Relaxed structures: amorphous Ni72Y18W10

A learned potential made each cell by melting and quenching, and DFT then relaxed it at 0 K.

A cell of the glass, with its volume free (72 Ni, 10 W and 18 Y atoms), relaxed in r2SCAN:
100
Lattice="11.2078 0 0 0 11.2078 0 0 0 11.2078" pbc="T T T"
Ni 6.406 4.733 0.013
Ni 4.72 6.348 0.62
Ni 0.243 8.236 0.611
Ni 8.931 5.407 1.204
Ni 2.755 5.071 1.349
Ni 7.667 9.541 1.476
Ni 10.283 10.121 1.647
W 5.531 10.891 1.611
Ni 9.223 7.78 1.749
Ni 7.392 3.5 1.813
Y 2.861 7.98 1.84
Ni 3.199 10.706 1.767
Ni 1.008 0.326 1.871
Y 8.564 0.929 1.888
W 6.846 6.207 1.931
Ni 5.566 8.411 1.893
Y 3.37 2.281 2.044
Ni 5.093 4.286 1.981
Y 0.206 6.033 2.205
Y 0.344 2.839 2.442
Ni 6.025 1.793 2.838
Ni 9.264 3.866 3.048
Ni 0.415 8.779 3.018
Ni 4.782 6.36 3.268
Ni 8.91 6.164 3.617
Ni 6.804 10.427 3.582
Ni 2.59 5.242 3.684
Ni 7.162 7.87 3.667
Ni 2.276 9.997 3.716
Ni 6.838 4.654 3.786
W 9.171 9.222 3.812
Ni 4.285 0.308 3.858
W 11.083 11.151 3.981
Ni 2.046 1.068 4.199
Ni 7.772 2.562 4.44
Ni 8.631 0.433 4.543
Ni 10.956 4.788 4.566
Ni 2.095 7.625 4.58
Y 4.864 8.83 4.726
Ni 10.284 2.25 4.81
Y 4.488 3.704 4.891
W 10.83 7.431 4.901
Ni 1.575 3.203 4.974
Ni 6.31 6.136 5.446
W 8.762 4.557 5.517
Ni 0.816 9.541 5.536
Ni 3.913 6.346 5.578
Ni 8.456 7.259 5.717
Y 6.075 0.757 5.847
Ni 7.755 9.627 5.799
W 1.63 5.443 5.921
Ni 3.028 10.58 5.892
Ni 3.369 1.667 6.218
Ni 9.948 10.814 6.191
Ni 6.82 3.487 6.5
Ni 10.385 6.005 6.748
Ni 11.134 3.713 6.782
Y 0.978 1.063 6.934
Ni 3.274 8.441 6.869
Ni 1.141 7.474 7.127
W 10.148 8.696 7.191
Ni 5.076 4.833 7.335
Ni 5.825 9.477 7.278
Y 8.97 1.936 7.395
Ni 2.431 3.637 7.378
Ni 5.304 7.241 7.428
W 7.397 5.828 7.653
Ni 3.082 5.972 7.796
Ni 7.688 8.223 7.795
Ni 4.782 2.582 7.877
Ni 1.467 9.706 7.872
Ni 8.006 10.555 8.04
Ni 9.391 4.473 8.283
Y 4.258 10.968 8.537
Ni 6.641 1.278 8.564
Ni 10.447 10.917 8.633
Ni 9.494 6.912 8.713
W 0.566 5.392 8.773
Ni 6.861 3.768 8.891
Ni 2.719 1.847 9.022
Ni 0.505 2.956 9.073
Ni 5.511 5.87 9.406
Ni 0.376 8.004 9.355
Y 3.229 7.81 9.489
Ni 8.608 0.747 9.971
Y 3.501 4.189 10.025
Ni 8.087 5.711 10.081
Y 6.468 8.054 10.357
Y 9.328 9.285 10.366
Y 1.422 10.454 10.541
Ni 6.627 10.806 10.536
Y 9.428 3.339 10.714
Ni 10.416 6.244 10.747
Ni 3.727 0.804 10.996
Y 6.057 2.162 10.995
Ni 1.58 6.451 10.951
Ni 1.543 1.965 11.089
Ni 0.902 4.247 11.112
Ni 4.317 9.639 11.129
Ni 10.63 0.803 11.164

A cell of the glass, with its volume free (72 Ni, 10 W and 18 Y atoms), relaxed in r2SCAN:
100
Lattice="11.289 0 0 0 11.289 0 0 0 11.289" pbc="T T T"
W 7.277 2.242 0.066
Ni 1.93 4.477 0.154
Ni 9.48 1.226 0.583
Y 4.68 5.083 0.727
Ni 5.538 9.661 0.651
Y 3.382 0.175 0.91
Ni 0.625 0.263 0.851
Ni 6.372 7.295 0.936
Ni 7.389 11.182 1.101
W 0.644 2.675 1.258
Y 8.807 6.37 1.362
Ni 2.071 6.623 1.397
Ni 9.433 3.512 1.483
Ni 0.019 5.172 1.523
Ni 11.28 7.666 1.48
Ni 3.288 2.757 1.581
Y 9.846 9.852 1.719
Ni 5.578 1.947 1.845
Ni 7 4.105 1.923
Ni 1.601 9.193 2.249
Y 4.153 8.032 2.373
Ni 7.083 8.897 2.4
Ni 7.929 1.856 2.486
Ni 2.111 4.512 2.639
W 10.295 1.433 2.921
W 5.854 10.932 3
Ni 6.593 6.373 3.169
Ni 0.937 11.165 3.347
Ni 11.129 3.736 3.402
Ni 3.351 10.436 3.536
Ni 8.231 10.963 3.515
W 1.888 2.145 3.586
Ni 4.111 1.378 3.676
Ni 11.151 8.956 3.906
Y 0.212 6.403 3.976
Y 4.851 4.013 4.096
Ni 2.967 6.081 4.145
Y 8.489 4.108 4.249
Ni 6.434 1.623 4.276
Ni 5.37 9.199 4.634
Y 8.319 8.378 4.846
Ni 8.71 1.507 4.947
Ni 5.025 6.933 4.891
Ni 1.8 4.058 5.044
Ni 11.273 2.075 5.088
Y 2.366 8.703 5.304
Ni 2.23 0.418 5.473
Ni 7.085 6.127 5.532
Ni 7.093 10.899 5.638
Ni 10.801 4.28 5.729
Y 10.549 10.893 5.68
W 4.638 11.25 5.7
Ni 3.569 2.442 5.946
Ni 9.471 6.098 6.313
Ni 10.775 8.152 6.309
Ni 5.911 1.879 6.547
Ni 0.8 5.96 6.607
Ni 9.732 2.607 6.857
Y 3.362 5.578 6.947
Y 5.922 8.21 7.341
W 8.037 1.125 7.366
Ni 3.512 9.997 7.463
Ni 8.455 10.033 7.55
Ni 1.264 10.764 7.541
Y 1.106 2.573 7.657
Ni 4.888 3.553 7.777
Y 7.56 4.627 7.781
Ni 1.485 8.331 7.791
Ni 8.805 7.687 7.987
Ni 6.09 10.965 7.969
Ni 10.351 4.507 8.135
Ni 10.27 0.599 8.329
W 11.084 6.796 8.542
W 10.617 9.478 8.495
Ni 3.573 7.888 8.601
Y 3.843 1.097 8.667
Ni 6.507 2.017 8.98
Ni 4.854 5.902 9.074
Ni 1.276 4.905 9.15
Ni 9.044 2.65 9.302
Ni 3.456 3.998 9.589
Ni 4.595 9.797 9.635
Ni 1.301 0.139 9.73
Ni 8.243 0.434 9.785
Ni 5.997 4.082 9.898
Ni 9.212 6.216 9.881
Ni 6.875 6.408 10.078
Ni 2.828 6.361 10.236
Y 7.624 9.125 10.229
Ni 11.106 1.83 10.267
Ni 5.887 0.271 10.538
Ni 10.381 10.716 10.508
Ni 2.151 2.23 10.593
W 10.568 4.177 10.584
Ni 4.835 7.723 10.589
Ni 10.328 8.276 10.594
Y 1.814 8.9 10.649
Ni 4.709 2.422 10.949
Ni 8.074 4.447 10.892
Ni 0.434 6.378 10.864

A cell of the glass, with its volume free (72 Ni, 10 W and 18 Y atoms), relaxed in r2SCAN:
100
Lattice="11.2374 0 0 0 11.2374 0 0 0 11.2374" pbc="T T T"
Ni 3.164 0.806 0.085
Ni 8.934 8.411 0.051
Ni 5.573 10.813 0.145
W 0.747 0.233 0.172
Y 5.982 8.04 0.168
Y 4.616 3.599 0.326
Ni 1.831 4.537 0.446
Ni 3.607 6.412 0.355
Ni 0.222 8.95 0.421
Y 7.76 1.509 0.634
Ni 9.759 10.66 0.714
Ni 10.526 6.61 0.912
Ni 7.597 9.968 1.426
W 10.203 4.042 1.518
Ni 4.862 1.072 1.733
Ni 5.772 5.639 1.652
Ni 10.607 1.519 1.849
Ni 7.867 7.126 1.961
Y 2.066 2.318 2.212
Ni 7.965 4.664 2.269
Y 1.635 7.589 2.264
W 9.671 8.755 2.319
Ni 6.328 2.907 2.42
Ni 3.269 5.312 2.364
Ni 5.51 10.001 2.396
Ni 0.888 5.024 2.517
Ni 0.347 10.421 2.495
Ni 9.211 0.008 3.013
Ni 8.756 2.525 3.063
Ni 10.009 6.416 3.117
Y 5.001 7.56 3.482
Y 3.17 10.637 3.526
Ni 7.529 8.997 3.624
Ni 11.151 3.191 3.665
W 5.026 4.466 3.695
Ni 4.421 2.123 3.788
Ni 7.459 6.139 4.048
Y 6.76 0.676 4.056
Ni 0.305 0.955 4.197
Ni 2.589 3.884 4.243
Ni 11.227 8.353 4.165
Ni 9.352 4.555 4.277
Ni 7.139 3.528 4.637
Ni 2.349 8.196 4.983
Ni 5.518 9.816 4.998
Y 0.838 5.795 5.096
Ni 2.608 1.383 5.211
Ni 3.598 5.904 5.213
Ni 1.015 10.171 5.15
Ni 9.463 7.033 5.385
Y 9.556 10.068 5.408
Y 9.444 2.165 5.81
Ni 1 2.983 5.795
Ni 5.925 5.326 5.752
Ni 4.889 0.841 6.099
W 4.234 3.214 6.088
Ni 8.175 5.033 6.21
Ni 4.444 8.01 6.225
Y 7.119 7.884 6.35
Ni 10.442 4.495 6.54
Ni 0.76 0.865 6.639
Ni 0.192 7.964 6.551
Ni 7.22 0.652 6.977
W 6.618 3.156 7.106
Y 3.026 10.12 7.09
Ni 2.363 4.487 7.16
Ni 2.421 7.096 7.173
Ni 5.702 10.077 7.365
Ni 0.31 10.135 7.506
Ni 2.722 1.975 7.627
W 4.514 5.951 7.565
W 9.499 6.342 7.814
Ni 9.629 0.252 7.875
Ni 9.62 8.774 7.936
Ni 6.877 5.59 8.144
Ni 0.61 5.933 8.159
Ni 8.75 4.07 8.356
Y 0.181 2.89 8.523
Ni 4.354 3.67 8.598
Ni 5.579 8.039 8.599
Ni 8.097 1.812 8.812
W 1.034 8.299 8.833
Y 4.977 1.058 9.044
Ni 1.615 0.282 9.145
Ni 7.86 7.603 9.143
Ni 3.394 7.493 9.374
W 2.584 5.179 9.53
Y 7.778 10.28 9.469
Ni 6.648 3.521 9.574
Ni 10.716 10.061 9.727
Ni 5.224 5.717 9.9
Ni 10.336 7.33 9.86
Ni 2.498 2.675 10.01
Ni 10.052 1.036 10.142
Ni 10.987 5 10.374
Ni 9.323 3.209 10.462
Ni 1.323 6.895 10.798
Y 8.098 5.548 10.858
Y 3.077 9.5 11.04
Ni 0.359 2.686 11.223

A cell of the glass, with its volume free (72 Ni, 10 W and 18 Y atoms), relaxed in r2SCAN:
100
Lattice="11.258 0 0 0 11.258 0 0 0 11.258" pbc="T T T"
Ni 9.316 10.035 0.125
Ni 7.94 0.713 0.155
Y 3.766 5.058 0.351
Ni 10.186 1.182 0.656
Ni 4.421 10.554 0.679
Ni 9.227 7.359 0.81
Ni 1.843 3.294 0.911
Y 7.098 5.512 0.986
W 11.196 8.695 0.952
Y 6.859 9.114 1.02
Ni 2.129 9.848 1.154
Ni 1.634 0.931 1.348
Ni 8.438 2.823 1.262
W 5.852 1.165 1.49
Ni 2.058 7.407 1.464
Ni 9.742 5.057 1.615
Ni 4.775 7.21 1.615
Ni 4.327 3.026 1.877
Ni 11.04 10.798 2.09
Ni 1.022 4.92 2.356
Ni 3.628 0.552 2.456
Ni 10.98 6.904 2.487
Ni 6.514 3.313 2.647
Ni 9.488 8.979 2.7
Y 10.919 2.561 2.84
Y 8.408 0.417 2.926
Ni 5.028 5.325 2.929
Ni 8.583 6.702 3.227
Ni 0.824 8.907 3.245
Y 3.639 9.103 3.268
Ni 5.757 10.685 3.278
Ni 8.619 4.017 3.398
Ni 6.14 7.391 3.502
Ni 1.518 -0.001 3.595
Y 2.677 2.819 3.774
Ni 5.285 1.645 3.869
Ni 10.515 5.23 4.003
Y 2.424 6.315 4.03
Ni 7.496 9.214 3.983
Ni 10.56 10.583 4.441
W 6.997 5.321 4.53
Ni 5.022 3.876 4.661
Ni 3.533 0.005 4.848
Ni 7.162 2.837 4.945
Ni 0.996 4.283 5.155
Ni 6.758 0.34 5.272
Ni 9.006 1.318 5.26
Y 10.23 7.809 5.278
Ni 4.965 6.358 5.422
Ni 1.466 9.599 5.447
Ni 7.389 7.477 5.65
Ni 8.553 10.204 5.821
Y 0.852 1.019 6.073
Y 9.724 3.734 6.203
Ni 3.419 4.646 6.18
Y 5.379 9.387 6.197
Ni 3.065 7.975 6.297
Y 4.602 1.766 6.483
Ni 5.925 4.178 6.918
Ni 10.586 10.039 6.95
Ni 7.389 2.074 7.094
Ni 1.58 3.47 7.239
Ni 2.83 10.595 7.206
Ni 9.557 0.904 7.416
Y 1.312 6.148 7.489
Ni 8.685 8.552 7.546
Ni 1.186 8.886 7.748
W 4.617 6.563 7.793
Y 7.772 5.903 7.917
Ni 6.444 8.135 8.272
Ni 11.14 2.281 8.414
Ni 4.606 0.146 8.549
Ni 2.611 1.687 8.539
W 3.756 4.114 8.467
Ni 10.195 6.925 8.571
Ni 3.439 8.659 8.605
Y 7.571 10.814 8.571
Ni 0.754 11.172 8.609
Ni 10.643 4.523 8.779
Ni 5.488 2.437 8.936
W 10.418 9.227 9.278
Ni 5.835 4.785 9.526
Y 8.351 2.862 9.591
Ni 2.954 6.48 9.594
Ni 9.929 0.466 9.688
Ni 1.722 3.896 9.691
Ni 5.368 9.563 9.833
Ni 8.288 7.955 9.95
W 2.785 10.858 10.048
Ni 5.609 7.09 10.226
Ni 1.415 8.41 10.193
Ni 5.863 0.565 10.435
Ni 9.174 5.603 10.372
W 0.886 1.779 10.498
W 3.689 1.861 10.906
Ni 0.426 10.671 10.929
Y 0.458 5.919 10.975
W 3.72 8.344 11.129
Ni 10.506 3.496 11.2
Ni 6.106 3.023 11.257

A cell of the glass, with its volume free (72 Ni, 10 W and 18 Y atoms), relaxed in r2SCAN:
100
Lattice="11.2154 0 0 0 11.2154 0 0 0 11.2154" pbc="T T T"
Ni 6.514 10.881 0.038
Ni 5.696 6.24 0.228
Ni 3.981 11.175 0.283
Ni 6.653 3.808 0.361
Y 7.803 8.293 0.412
Ni 7.727 1.651 0.468
Ni 10.882 1.612 0.742
Ni 10.623 5.039 0.861
Ni 8.214 5.428 0.945
Ni 3.304 5.878 0.913
Y 2.19 8.849 1.055
Ni 10.806 7.681 1.334
Ni 10.733 10.407 1.281
Ni 4.22 2.246 1.44
Ni 9.165 3.342 1.733
Ni 7.832 10.661 2.014
Ni 5.175 4.492 2.078
W 1.224 5.809 2.108
Ni 4.57 7.723 2.069
W 5.383 10.017 2.056
Y 1.836 0.802 2.297
Ni 9.372 1.061 2.296
Ni 2.812 3.846 2.353
Ni 0.383 3.288 2.472
Ni 6.51 6.423 2.535
Ni 8.98 6.855 2.685
Y 6.624 2.138 2.75
Ni 7.296 8.596 3.085
W 9.675 9.269 3.119
Ni 7.827 4.673 3.233
Ni 4.369 0.655 3.31
Ni 0.904 9.541 3.331
Ni 3.889 5.751 3.465
Ni 2.417 7.474 3.464
Ni 3.419 9.627 3.53
W 10.39 4.981 3.662
Ni 11.205 7.357 3.767
Ni 10.702 0.245 3.958
W 9.318 2.714 4.126
Ni 6.311 10.617 4.145
Ni 1.729 4.842 4.307
Ni 8.234 0.643 4.522
Y 3.998 3.104 4.735
Ni 5.902 5.237 4.668
Y 5.414 7.883 4.73
Ni 1.797 10.997 4.962
Ni 8.181 9.641 5.186
Y 0.761 2.295 5.27
Ni 6.005 1.401 5.435
Y 8.92 7.065 5.434
Ni 10.65 9.555 5.402
Ni 7.878 4.541 5.547
Ni 0.455 5.977 5.828
Y 1.813 8.392 5.804
Y 4.323 10.749 5.957
Ni 10.151 4.173 6.073
Ni 9.896 0.505 6.213
Y 3.478 5.816 6.548
Ni 5.659 3.948 6.822
Ni 2.958 1.607 6.909
Ni 1.855 3.976 6.866
Y 7.956 2.384 7.017
Ni 7.304 11.04 6.994
Ni 6.901 8.646 7.095
W 6.604 6.181 7.252
Ni 9.226 9.517 7.313
Ni 10.834 7.867 7.353
Ni 10.546 2.398 7.722
Ni 4.47 7.934 7.654
Y 1.05 11.02 7.742
Ni 5.384 1.547 7.823
Ni 8.691 4.964 7.813
Ni 9.375 0.328 8.491
W 3.868 3.266 8.483
Y 0.064 5.388 8.511
Ni 1.88 7.674 8.519
Ni 1.446 2.556 8.642
W 8.613 7.414 8.559
Ni 5.054 5.543 8.923
Y 5.242 10.255 8.93
Ni 6.416 3.547 9.143
Ni 7.912 9.772 9.25
Ni 7.282 1.003 9.343
Ni 2.62 5.183 9.265
Ni 3.239 1.008 9.389
Ni 6.216 7.69 9.355
Ni 11.055 1.168 9.732
Ni 2.778 9.585 9.713
Ni 7.486 5.628 9.859
W 3.683 7.188 10.047
Y 10.886 9.069 9.988
Y 9.194 3.237 10.171
Ni 9.724 6.512 10.545
W 5.354 1.848 10.574
Ni 4.428 4.172 10.818
Ni 1.534 0.134 10.88
Ni 1.177 6.528 10.893
Ni 9.062 11.17 10.901
Y 1.785 3.28 11.127
Ni 4.92 8.886 11.18

A cell of the glass, with its volume free (72 Ni, 10 W and 18 Y atoms), relaxed in r2SCAN:
100
Lattice="11.2265 0 0 0 11.2265 0 0 0 11.2265" pbc="T T T"
Ni 3.351 9.988 0.327
W 10.771 11.095 0.391
Y 3.439 1.619 0.736
Ni 9.871 6.067 0.705
Ni 5.498 3.38 0.833
W 0.238 4.133 0.789
Y 6.106 10.851 0.828
Ni 2.909 4.401 0.93
Ni 9.526 1.953 1.041
Ni 5.127 5.768 0.981
Y 7.479 7.644 1.039
Ni 0.792 1.814 1.052
Ni 1.323 6.351 1.161
Ni 8.712 10.409 1.415
Ni 4.773 8.341 1.685
Ni 1.507 10.759 1.675
Ni 2.345 8.495 1.867
Ni 7.005 5.005 1.981
W 7.408 2.415 2.206
Ni 9.192 4.073 2.198
Y 10.761 8.3 2.183
Ni 3.518 6.4 2.484
Ni 3.758 10.475 2.711
Ni 5.228 1.251 2.854
Ni 10.949 5.471 2.927
Ni 11.196 2.959 3.013
W 1.932 4.632 3.204
Ni 8.758 6.213 3.205
Ni 7.362 0.111 3.257
Ni 8.286 9.132 3.344
Y 10.108 0.381 3.507
Y 4.782 3.809 3.481
Ni 5.853 9.493 3.514
Ni 1.537 6.978 3.752
Ni 1.494 9.731 3.768
Y 2.306 1.369 3.998
Ni 7.373 4.293 4.123
Y 6.212 6.853 4.06
W 3.548 8.406 4.082
Ni 9.281 3.092 4.512
Ni 6.805 1.952 4.6
Ni 10.523 9.094 4.699
Ni 5.135 0.137 4.887
Ni 3.638 6.036 4.905
Ni 8.684 7.655 5.045
Ni 10.809 6.741 5.134
W 0.263 4.243 5.183
Ni 11.163 1.843 5.435
Ni 3.033 10.372 5.577
Ni 2.717 3.837 5.712
Ni 8.942 5.283 5.676
Ni 0.746 10.78 5.707
Ni 1.507 8.38 5.774
Y 7.559 10.064 5.829
Ni 5.027 9.127 5.884
Ni 4.579 2.2 6.02
Ni 8.8 1.432 6.119
Ni 5.123 4.523 6.148
Ni 1.646 5.995 6.148
W 7.328 3.489 6.478
Ni 6.554 1.137 6.897
Ni 10.021 3.387 6.959
Ni 3.552 7.497 6.958
Ni 4.532 0.021 7.226
Ni 10.651 0.536 7.243
Ni 8.688 7.162 7.231
Y 6.163 6.846 7.35
Y 10.543 8.89 7.382
Y 2.024 1.633 7.455
W 10.682 5.786 7.519
W 3.477 5.18 7.83
Ni 1.237 4.203 7.911
Ni 8.585 0.184 8.104
Ni 8.52 4.802 8.174
Ni 5.031 9.214 8.234
Ni 1.571 6.969 8.275
Y 2.298 9.656 8.29
Ni 6.044 4.587 8.455
Ni 7.742 2.371 8.638
Y 4.968 2.357 8.969
Ni 6.366 0.074 9.074
Y 7.749 9.067 9.244
Ni 10.724 10.606 9.302
Y 10.439 2.153 9.479
Ni 9.104 6.737 9.593
Ni 4.095 11.046 9.666
Ni 10.609 4.771 9.769
Ni 1.819 5.234 10.041
Ni 6.047 6.553 10.058
Ni 1.813 2.944 10.183
Ni 4.305 4.705 10.189
Ni 1.641 0.387 10.339
W 0.165 7.081 10.255
Ni 8.619 0.233 10.444
Ni 5.357 8.938 10.482
Y 3.395 7.281 10.617
Y 7.844 4.398 10.744
Ni 9.825 8.875 10.877
Ni 7.102 1.848 11.046
Ni 1.078 9.206 10.973
